Relaxed structures: I4/mmm In(101) on P63/mmc Hf2S(0001)

1 cell of In(101) on 1 of Hf2S(0001), with [1-1-1] along [11-20]; the film is strained by +1.8% and +1.1% in the plane and −2.4% along its normal. The learned potential PET-MAD placed the film on the substrate, for up to three pairs of terminations. DFT then relaxed up to 6 Å on each side of the interface, with the rest of the substrate held and the rest of the film rigid, and the same atoms of each slab alone.

The interface (Hf4In5S2), relaxed in r2SCAN+rVV10:
11
Lattice="3.3657 0 0 -1.6829 2.9148 0 0 0 35.84" pbc="T T F"
S 1.681 2.911 6.678
Hf 0.001 1.94 8.212
Hf 1.683 0.971 10.622
S 0.002 0 12.379
Hf 1.689 0.971 14.137
Hf 0.019 1.94 16.479
In -1.65 2.907 18.909
In 0.009 1.97 21.395
In 1.64 1.074 23.989
In -0.022 0.106 26.552
In -0.002 2.063 29.208

The strained slab of I4/mmm In(101) alone (In5), relaxed in r2SCAN+rVV10:
5
Lattice="3.3657 0 0 -1.6829 2.9148 0 0 0 24" pbc="T T F"
In 0.02 0.117 6.804
In 0.188 1.975 9.448
In 1.794 1.069 11.993
In 0.133 0.101 14.556
In 0.152 2.058 17.212
